Relaxed crystal structures

TiReGe (P-62m), relaxed in r2SCAN:
{"group": "P-62m", "cell": {"a": 6.902, "c": 3.269}, "sites": [["Ti", "3g", 0.5982, 0, 0.5], ["Re", "3f", 0.2653, 0, 0], ["Ge", "2c", "1/3", "2/3", 0], ["Ge", "1b", 0, 0, 0.5]]}

YTc2Ge2 (I4/mmm), relaxed in r2SCAN:
{"group": "I4/mmm", "cell": {"a": 4.107, "c": 10.753}, "sites": [["Y", "2a", 0, 0, 0], ["Tc", "4d", 0, 0.5, 0.25], ["Ge", "4e", 0, 0, 0.3831]]}

CaTcRuGe2 (I-4m2), relaxed in r2SCAN:
{"group": "I-4m2", "cell": {"a": 4.163, "c": 10.539}, "sites": [["Ca", "2a", 0, 0, 0], ["Tc", "2c", 0, 0.5, 0.25], ["Ru", "2d", 0, 0.5, 0.75], ["Ge", "4e", 0, 0, 0.3757]]}

TcGe2 (I4/mmm), relaxed in PBEsol:
{"group": "I4/mmm", "cell": {"a": 3.251, "c": 8.252}, "sites": [["Tc", "2a", 0, 0, 0], ["Ge", "4e", 0, 0, 0.3379]]}

NbMo2Ge2 (P4/mbm), relaxed in r2SCAN:
{"group": "P4/mbm", "cell": {"a": 6.939, "c": 3.268}, "sites": [["Nb", "2a", 0, 0, 0], ["Mo", "4h", 0.1536, 0.6536, 0.5], ["Ge", "4g", 0.3587, 0.8587, 0]]}

Nb4RuGe3 (I4/mcm), relaxed in r2SCAN:
{"group": "I4/mcm", "cell": {"a": 10.029, "c": 5.119}, "sites": [["Nb", "16k", 0.0805, 0.2218, 0], ["Ru", "4b", 0, 0.5, 0.25], ["Ge", "4a", 0, 0, 0.25], ["Ge", "8h", 0.1578, 0.6578, 0]]}

Nb4OsGe3 (I4/mcm), relaxed in r2SCAN:
{"group": "I4/mcm", "cell": {"a": 10.027, "c": 5.114}, "sites": [["Nb", "16k", 0.0787, 0.2245, 0], ["Os", "4b", 0, 0.5, 0.25], ["Ge", "4a", 0, 0, 0.25], ["Ge", "8h", 0.1618, 0.6618, 0]]}

TaWGe (Ima2), relaxed in r2SCAN:
{"group": "Ima2", "cell": {"a": 5.168, "b": 6.091, "c": 6.094}, "sites": [["Ta", "4b", 0.25, 0.1527, 0.665], ["W", "4b", 0.25, 0.8335, 0.347], ["Ge", "4a", 0, 0, 0.0131]]}

ThMoTcGe2 (I-4m2), relaxed in PBEsol:
{"group": "I-4m2", "cell": {"a": 4.12, "c": 10.91}, "sites": [["Th", "2a", 0, 0, 0], ["Tc", "2c", 0, 0.5, 0.25], ["Mo", "2d", 0, 0.5, 0.75], ["Ge", "4e", 0, 0, 0.3829]]}

Nb2Mo3Ge3 (I4/m), relaxed in r2SCAN:
{"group": "I4/m", "cell": {"a": 9.972, "c": 5.036}, "sites": [["Nb", "8h", 0.0783, 0.2284, 0], ["Mo", "8h", 0.5768, 0.2724, 0], ["Mo", "4d", 0, 0.5, 0.25], ["Ge", "4e", 0, 0, 0.2537], ["Ge", "8h", 0.1674, 0.6637, 0]]}

CaZnAlGe2 (P3m1), relaxed in r2SCAN:
{"group": "P3m1", "cell": {"a": 4.128, "c": 7.23}, "sites": [["Ca", "1a", 0, 0, 0], ["Al", "1b", "1/3", "2/3", 0.6152], ["Zn", "1c", "2/3", "1/3", 0.3767], ["Ge", "1b", "1/3", "2/3", 0.2614], ["Ge", "1c", "2/3", "1/3", 0.737]]}

CaMo3Tc3Ge6 (P6mm), relaxed in r2SCAN:
{"group": "P6mm", "cell": {"a": 5.419, "c": 8.418}, "sites": [["Ca", "1a", 0, 0, 0], ["Mo", "3c", 0.5, 0, 0.2574], ["Tc", "3c", 0.5, 0, 0.7522], ["Ge", "2b", "1/3", "2/3", -0.0006], ["Ge", "2b", "1/3", "2/3", 0.5117], ["Ge", "1a", 0, 0, 0.3494], ["Ge", "1a", 0, 0, 0.6539]]}

Mo4Ge3Si (R3), relaxed in r2SCAN:
{"group": "R3", "cell": {"a": 7.013, "c": 8.51}, "sites": [["Mo", "3a", 0, 0, 0.133], ["Mo", "9b", 0.3523, 0.4262, 0.2934], ["Si", "3a", 0, 0, 0.848], ["Ge", "9b", 0.2977, 0.899, 0.0542]]}
